Relaxed surfaces of BaY2MgO5 (Pnma)

Miller indices refer to the conventional cell with roughly a = 12.3 Å, b = 5.7 Å, c = 7.1 Å. A slab's termination, or an adsorbate's site, needn't be the most stable one. Unless it was free, the lattice is the bulk crystal's, which may come from another functional.

A (100) slab (4 Ba, 4 Mg, 20 O and 8 Y atoms), relaxed in r2SCAN:
36
Lattice="5.7001 0 0 0 7.0875 0 0 0 26.4661" pbc="T T F"
O 0.056 6.057 8.03
O 2.794 6.057 8.03
Y 1.425 0.642 8.238
O 1.425 2.894 8.163
Ba 4.275 3.143 8.395
Mg 1.425 4.804 8.657
Y 4.275 6.272 9.571
O 2.883 1.095 9.911
O 5.667 1.095 9.911
O 2.858 4.461 10.361
O 5.693 4.461 10.361
Y 1.425 2.733 10.722
Mg 4.275 1.358 11.406
Ba 1.425 6.526 11.977
O 4.275 6.57 11.99
Y 4.275 4.281 12.304
O 2.884 2.363 12.452
O 5.666 2.363 12.452
O 0.034 4.725 14.014
O 2.816 4.725 14.014
Y 1.425 2.806 14.162
O 1.425 0.518 14.476
Ba 4.275 0.562 14.489
Mg 1.425 5.73 15.061
Y 4.275 4.354 15.744
O 0.007 2.626 16.105
O 2.843 2.626 16.105
O 0.033 5.992 16.555
O 2.817 5.992 16.555
Y 1.425 0.815 16.895
Mg 4.275 2.283 17.809
Ba 1.425 3.945 18.071
Y 4.275 6.446 18.229
O 4.275 4.194 18.303
O 2.906 1.031 18.436
O 5.644 1.031 18.436

A (210) slab (12 Ba, 12 Mg, 60 O and 24 Y atoms), relaxed in r2SCAN with the first 36 atoms held:
108
Lattice="7.0875 0 0 0 16.7826 0 0 0 27.9744" pbc="T T F"
O 1.016 0.742 12.112
Ba 0.548 7.038 12.083
O 2.528 9.134 12.112
Ba 2.996 15.43 12.083
O 4.559 1.199 12.473
Ba 6.539 3.295 12.501
O 6.072 9.59 12.473
Ba 4.092 11.686 12.501
O 4.723 5.75 12.877
O 5.908 14.141 12.877
Y 4.41 8.006 12.979
Y 6.221 16.397 12.979
O 2.364 2.603 13.847
O 1.179 10.994 13.847
Y 2.805 4.86 13.951
Y 0.739 13.251 13.951
Mg 1.351 0.89 14.16
O 0.511 5.11 14.182
O 2.528 7.229 14.17
Mg 2.193 9.282 14.16
O 3.033 13.501 14.182
O 1.016 15.62 14.17
O 6.577 1.351 14.586
Mg 5.736 5.57 14.608
O 6.072 7.623 14.598
O 4.054 9.742 14.586
Mg 4.895 13.962 14.608
O 4.559 16.015 14.598
Y 4.282 1.601 14.817
Y 6.349 9.992 14.817
O 4.723 3.858 14.921
O 5.908 12.249 14.921
Y 0.866 6.846 15.789
Y 2.678 15.237 15.789
O 2.364 0.711 15.891
O 1.179 9.102 15.891
Ba 2.919 3.18 7.974
O 0.889 4.592 8.007
Ba 0.625 11.571 7.974
O 2.655 12.983 8.007
O 4.737 4.922 8.306
Ba 6.662 6.816 8.315
O 5.895 13.313 8.306
Ba 3.97 15.207 8.315
O 6.107 1.246 8.691
O 4.524 9.638 8.691
Y 6.296 3.429 8.891
Y 4.335 11.82 8.891
O 2.999 0.604 9.765
O 0.545 8.995 9.765
Y 0.727 0.323 9.889
O 2.303 6.571 9.864
Y 2.817 8.715 9.889
O 1.241 14.963 9.864
Mg 1.359 4.844 10.048
Mg 2.184 13.235 10.048
O 1.095 2.763 10.054
O 2.449 11.154 10.054
Mg 4.854 1.009 10.263
Mg 5.777 9.4 10.263
O 4.541 3.073 10.4
O 6.09 11.465 10.4
O 6.581 5.221 10.475
O 4.05 13.612 10.475
Y 4.269 5.508 10.616
Y 6.362 13.899 10.616
O 4.787 7.721 10.739
O 5.844 16.112 10.739
Y 2.724 2.345 11.612
Y 0.82 10.736 11.612
O 2.406 4.572 11.73
O 1.138 12.963 11.73
Ba 0.515 3.265 16.232
Ba 3.029 11.656 16.232
O 2.539 5.249 16.29
O 1.005 13.64 16.29
O 6.121 5.684 16.68
Ba 4.017 7.792 16.704
O 4.51 14.076 16.68
Ba 6.614 16.184 16.704
O 4.681 1.89 17.026
O 5.951 10.281 17.026
Y 4.334 4.174 17.242
Y 6.297 12.565 17.242
O 1.197 7.175 17.944
O 2.347 15.566 17.944
Y 2.747 0.969 18.056
Y 0.797 9.36 18.056
O 2.482 3.35 18.47
O 1.062 11.741 18.47
O 0.532 1.298 18.627
O 4.178 5.974 18.65
O 3.011 9.689 18.627
O 6.453 14.365 18.65
Mg 5.669 1.62 18.703
Mg 2.292 5.732 18.721
Mg 4.962 10.012 18.703
Mg 1.251 14.123 18.721
O 6.046 3.594 18.852
Y 6.336 6.305 18.931
O 4.586 11.985 18.852
Y 4.295 14.697 18.931
O 4.507 0.124 19.151
O 6.125 8.515 19.151
Y 0.82 3.239 19.802
Y 2.723 11.63 19.802
O 0.903 5.316 20.035
O 2.641 13.707 20.035

A (010) slab (8 Ba, 8 Mg, 40 O and 16 Y atoms), relaxed in r2SCAN:
72
Lattice="7.0875 0 0 0 12.3162 0 0 0 27.265" pbc="T T F"
O 3.585 0.87 8.349
O 7.046 7.028 8.349
O 0.551 3.616 8.487
O 2.993 9.774 8.487
Ba 1.079 1.194 8.805
Ba 2.465 7.352 8.805
O 4.067 4.648 9.08
O 6.564 10.806 9.08
Mg 2.156 4.205 9.395
Y 6.365 5.195 9.351
Mg 1.388 10.363 9.395
Y 4.266 11.354 9.351
Y 4.47 2.425 9.525
Y 6.161 8.583 9.525
O 2.568 2.671 10.601
O 0.976 8.829 10.601
O 1.26 5.353 10.7
O 2.284 11.511 10.7
O 4.821 0.712 10.919
O 5.81 6.87 10.919
O 5.948 3.409 10.97
O 4.683 9.567 10.97
Y 2.799 0.878 12.214
Y 0.852 3.569 12.181
Ba 4.065 4.978 12.172
Y 0.745 7.036 12.214
Y 2.692 9.728 12.181
Ba 6.566 11.136 12.172
O 0.546 1.271 12.29
Mg 5.758 1.852 12.297
O 2.997 7.429 12.29
Mg 4.874 8.01 12.297
O 2.629 2.846 13.516
O 0.915 9.004 13.516
O 1.156 5.31 13.597
O 2.387 11.468 13.597
O 4.7 0.848 13.668
O 6.172 3.312 13.749
O 5.931 7.006 13.668
O 4.459 9.47 13.749
Mg 2.214 4.306 14.968
O 4.09 4.887 14.975
Mg 1.33 10.464 14.968
O 6.541 11.045 14.975
Ba 0.521 1.18 15.093
Y 4.395 2.589 15.084
Y 6.343 5.28 15.051
Ba 3.023 7.338 15.093
Y 6.236 8.747 15.084
Y 4.289 11.438 15.051
O 2.404 2.749 16.295
O 1.278 5.447 16.346
O 1.139 8.907 16.295
O 2.266 11.605 16.346
O 4.804 0.805 16.565
O 5.828 6.963 16.565
O 6.112 3.487 16.664
O 4.52 9.645 16.664
Y 0.927 3.733 17.74
Y 2.617 9.892 17.74
Y 2.821 0.963 17.914
Mg 5.699 1.953 17.87
Y 0.722 7.121 17.914
Mg 4.932 8.111 17.87
O 0.524 1.51 18.185
O 3.02 7.668 18.185
Ba 4.623 4.965 18.46
Ba 6.009 11.123 18.46
O 4.095 2.542 18.778
O 6.537 8.7 18.778
O 0.042 5.288 18.916
O 3.502 11.446 18.916

A (011) slab (12 Ba, 12 Mg, 60 O and 24 Y atoms), relaxed in r2SCAN:
108
Lattice="9.0953 0 0 0 12.3162 0 0 0 28.5981" pbc="T T F"
O 1.579 0.894 8.205
Mg 3.253 1.7 8.165
Mg 7.801 4.458 8.165
O 6.126 5.264 8.205
O 6.268 8.788 8.339
O 1.72 9.687 8.339
Ba 8.812 7.823 8.357
Ba 4.265 10.652 8.357
O 4.909 1.22 8.922
O 0.361 4.938 8.922
O 7.514 2.838 9.166
O 2.966 3.32 9.166
O 2.967 7.011 9.191
Y 5.206 7.059 9.236
Y 0.658 11.415 9.236
O 7.514 11.463 9.191
Y 0.681 2.605 9.393
Y 5.228 3.553 9.393
Y 6.826 0.84 10.357
Y 2.279 5.318 10.357
Y 2.207 8.704 10.374
Y 6.755 9.77 10.374
O 4.524 9.005 10.533
O 9.072 9.469 10.533
O 0.088 0.88 10.656
O 4.636 5.278 10.656
O 7.005 7.344 10.665
O 2.457 11.13 10.665
O 1.008 6.961 11.325
O 5.556 11.514 11.325
Ba 3.298 1.183 11.437
O 5.657 2.762 11.435
O 1.11 3.396 11.435
Ba 7.846 4.975 11.437
Mg 8.449 8.02 11.81
Mg 3.901 10.454 11.81
Mg 9.072 1.866 12.368
Mg 4.524 4.292 12.368
O 2.756 8.955 12.697
O 7.304 9.52 12.697
O 7.42 0.822 12.785
O 2.873 5.336 12.785
Ba 5.173 7.402 12.832
Ba 0.625 11.072 12.832
O 1.457 1.252 13.512
O 6.005 4.906 13.512
O 8.368 6.967 13.527
O 3.82 11.507 13.527
Y 1.646 7.058 13.604
Y 6.193 11.417 13.604
Y 6.276 2.539 13.735
O 3.938 2.792 13.662
O 8.486 3.366 13.662
Y 1.728 3.619 13.735
Y 7.696 8.697 14.863
O 0.938 8.95 14.936
O 5.486 9.524 14.936
Y 3.148 9.777 14.863
Y 3.231 0.9 14.994
Y 7.779 5.258 14.994
O 5.604 0.809 15.072
O 1.056 5.349 15.072
O 3.419 7.41 15.086
O 7.967 11.065 15.086
Ba 8.799 1.244 15.766
Ba 4.251 4.914 15.766
O 6.552 6.98 15.813
O 2.004 11.494 15.813
O 2.12 2.797 15.901
O 6.668 3.362 15.901
Mg 4.9 8.024 16.23
Mg 0.352 10.45 16.23
Mg 5.523 1.862 16.788
Mg 0.975 4.296 16.788
Ba 1.579 7.341 17.162
O 8.315 8.92 17.164
O 3.767 9.554 17.164
Ba 6.126 11.133 17.162
O 3.868 0.802 17.273
O 8.416 5.356 17.273
O 6.967 1.186 17.933
O 2.42 4.972 17.933
O 4.788 7.039 17.942
O 0.241 11.436 17.942
O 0.352 2.847 18.065
O 4.9 3.311 18.065
Y 2.669 2.546 18.224
Y 7.217 3.612 18.224
Y 7.145 6.998 18.241
Y 2.598 11.476 18.241
Y 4.196 8.763 19.205
Y 8.743 9.711 19.205
O 1.91 0.853 19.408
Y 8.766 0.901 19.362
Y 4.219 5.257 19.362
O 6.458 5.305 19.408
O 6.458 8.996 19.433
O 1.911 9.478 19.433
O 9.063 7.378 19.676
O 4.515 11.096 19.676
Ba 5.16 1.665 20.241
Ba 0.612 4.494 20.241
O 7.704 2.63 20.259
O 3.156 3.529 20.259
O 3.298 7.052 20.393
Mg 1.624 7.858 20.433
Mg 6.171 10.616 20.433
O 7.846 11.423 20.393

A (001) slab (8 Ba, 8 Mg, 40 O and 16 Y atoms), relaxed in r2SCAN with the first 27 atoms held:
72
Lattice="5.7001 0 0 0 12.3162 0 0 0 29.7846" pbc="T T F"
Mg 4.275 8.027 12.898
O 2.882 0.825 13.07
O 5.668 0.825 13.07
O 2.873 9.527 13.233
O 5.677 9.527 13.233
Y 1.425 2.551 13.383
Y 1.425 11.414 13.51
O 1.425 4.916 13.738
Ba 4.275 4.926 13.701
Ba 1.425 7.39 14.797
O 4.275 7.4 14.76
Y 4.275 0.902 14.988
Y 4.275 9.766 15.115
O 0.023 2.789 15.265
O 2.827 2.789 15.265
O 0.032 11.491 15.428
O 2.818 11.491 15.428
Mg 1.425 4.289 15.6
Mg 1.425 10.447 16.442
O 0.032 5.333 16.613
O 2.818 5.333 16.613
O 0.023 8.947 16.777
O 2.827 8.947 16.777
Y 4.275 3.608 16.927
Y 4.275 7.06 17.054
Ba 1.425 1.232 17.245
O 4.275 1.242 17.282
Y 4.275 1.029 8.163
Y 4.275 9.914 8.196
O 2.9 11.506 8.339
O 5.651 11.506 8.339
O 0.023 2.685 8.399
O 2.827 2.685 8.399
Mg 1.425 4.098 8.529
Mg 1.425 10.464 9.195
O 0.04 5.334 9.534
O 2.81 5.334 9.534
O 2.891 8.938 9.589
O 5.659 8.938 9.589
Y 4.275 3.67 9.814
Y 4.275 6.995 10.048
Ba 1.425 1.22 10.166
O 4.275 1.165 10.293
O 1.425 10.999 11.154
Y 1.425 5.24 11.405
Ba 4.275 11.115 11.36
Y 1.425 8.725 11.492
O 2.876 3.389 11.754
O 5.674 3.389 11.754
O 2.894 7.006 11.858
O 5.656 7.006 11.858
Mg 4.275 1.917 12.08
O 1.425 11.145 18.234
Ba 4.275 11.046 18.357
Y 1.425 5.278 18.505
Y 1.425 8.676 18.639
O 2.863 3.362 18.783
O 5.687 3.362 18.783
O 2.87 6.949 19.036
O 5.68 6.949 19.036
Mg 4.275 1.787 19.221
O 0.053 0.864 20.155
O 2.797 0.864 20.155
O 0.05 9.611 20.189
O 2.8 9.611 20.189
Y 1.425 2.588 20.302
Mg 4.275 8.302 20.294
Y 1.425 11.407 20.353
Ba 4.275 5.066 20.665
O 1.425 4.762 20.932
Ba 1.425 7.3 21.709
O 4.275 7.138 21.848

A (112) slab (16 Ba, 16 Mg, 80 O and 32 Y atoms), relaxed in r2SCAN:
144
Lattice="13.4238 0 0 4.8409 12.6786 0 0 0 27.5939" pbc="T T F"
O 4.357 10.014 8.241
O 0.955 1.706 8.252
O 13.442 8.27 8.302
O 9.961 9.941 8.398
Mg 5.709 2.432 8.458
O 4.266 3.616 8.588
O 8.769 5.842 8.655
O 14.294 5.091 8.798
Y 2.89 1.841 8.945
Ba 9.655 3.289 8.854
Y 8.981 8.072 8.893
O 5.037 0.711 9.007
Y 12.096 9.71 9.105
O 13.414 11.673 9.054
Ba 15.639 9.224 9.152
Ba 4.96 12.081 9.214
Mg 5.416 8.842 9.283
O 11.53 1.471 9.407
Y 13.297 3.258 9.382
O 7.244 2.64 9.52
Y 2.937 5.217 9.539
O 4.54 7.02 9.502
O 7.361 9.41 9.615
Mg 15.034 12.624 9.573
Y 13.11 6.699 9.744
O 10.978 7.654 9.771
Y 8.966 11.296 9.779
Ba 6.528 5.386 9.947
O 11.628 4.794 10.002
Y 7.204 0.385 10.083
Mg 9.985 5.948 10.229
O 2.052 3.18 10.429
O 2.656 0.361 10.615
O 11.006 11.206 10.674
O 15.315 6.813 10.845
O 16.154 11.574 10.799
O 9.263 1.026 10.985
O 13.19 9.007 10.981
O 8.633 7.295 11.094
O 5.029 9.282 11.222
O 9.293 4.498 11.497
O 4.098 4.98 11.495
Mg 1.266 1.719 11.56
O 13.011 2.811 11.635
Y 11.567 1.034 11.738
Y 3.951 7.394 11.732
Ba 4.568 2.406 11.924
Y 7.184 8.941 11.951
O 8.66 10.727 11.982
O 0.248 0.082 12.177
Mg 14.239 7.915 12.198
O 6.775 0.828 12.28
Y 8.373 2.591 12.341
O 12.934 6.312 12.32
Ba 10.882 8.564 12.316
Y 11.56 4.448 12.355
Ba 13.862 11.04 12.373
Mg 10.35 11.758 12.449
O 6.149 6.872 12.504
O 15.952 8.92 12.671
Y 17.44 10.679 12.66
Ba 15.101 4.642 12.857
Y 8.247 5.975 12.923
Y 7.243 12.258 12.947
O 6.805 4.137 12.985
Mg 5.099 5.245 13.142
O 2.274 1.949 13.215
O 10.508 2.486 13.178
O 6.221 10.386 13.539
O 16.056 12.385 13.633
O 4.51 0.225 13.815
O 10.459 6.024 13.779
O 8.378 8.114 13.83
O 11.431 10.813 13.764
O 3.753 6.543 13.961
O 13.589 8.541 14.055
O 4.46 3.763 14.416
O 12.694 4.3 14.378
Mg 9.869 1.004 14.452
O 8.163 2.112 14.609
Y 12.566 6.67 14.646
Y 6.721 0.274 14.671
Ba 13.291 1.607 14.737
Y 15.793 8.248 14.934
O 3.857 10.008 14.923
Mg 9.459 7.17 15.145
O 13.661 12.055 15.09
Y 3.408 1.801 15.239
Ba 5.947 7.888 15.221
Y 6.595 3.658 15.252
O 8.193 5.421 15.314
Ba 8.927 10.363 15.278
O 6.876 12.615 15.273
O 14.72 6.167 15.417
Mg 5.57 11.012 15.396
O 11.149 8.201 15.612
Y 12.625 9.987 15.643
Ba 10.4 3.843 15.67
Y 3.401 5.215 15.856
Y 15.858 11.534 15.862
O 1.957 3.438 15.959
Mg 13.702 4.53 16.034
O 10.87 1.269 16.099
O 5.675 1.751 16.097
O 14.781 9.645 16.372
O 11.176 11.633 16.5
O 5.706 5.223 16.608
O 6.619 9.92 16.613
O 17.918 12.114 16.749
O 3.655 7.354 16.795
O 8.803 7.721 16.92
O 12.313 5.888 16.978
O 12.917 3.069 17.165
Mg 4.984 0.301 17.365
Y 7.764 5.864 17.511
Ba 8.44 0.863 17.647
O 3.341 1.455 17.591
Y 10.843 7.632 17.815
O 8.831 11.273 17.823
Y 6.699 12.229 17.85
Mg 4.775 6.303 18.021
O 12.448 9.517 17.979
Y 12.031 1.032 18.055
O 7.724 3.609 18.074
O 15.27 11.908 18.092
Y 1.671 2.991 18.212
O 3.438 4.778 18.187
Mg 14.393 10.086 18.311
Ba 14.849 6.847 18.38
Ba 4.17 9.703 18.442
O 6.395 7.254 18.54
Y 7.713 9.217 18.489
Y 12.079 4.408 18.649
O 9.931 5.538 18.587
Ba 5.313 2.96 18.74
Y 10.828 10.856 18.701
O 0.675 1.158 18.796
O 6.199 0.407 18.939
O 10.702 2.633 19.006
Mg 9.259 3.817 19.136
O 9.848 8.987 19.196
O 14.013 4.543 19.342
O 6.367 10.657 19.292
O 15.452 8.914 19.353
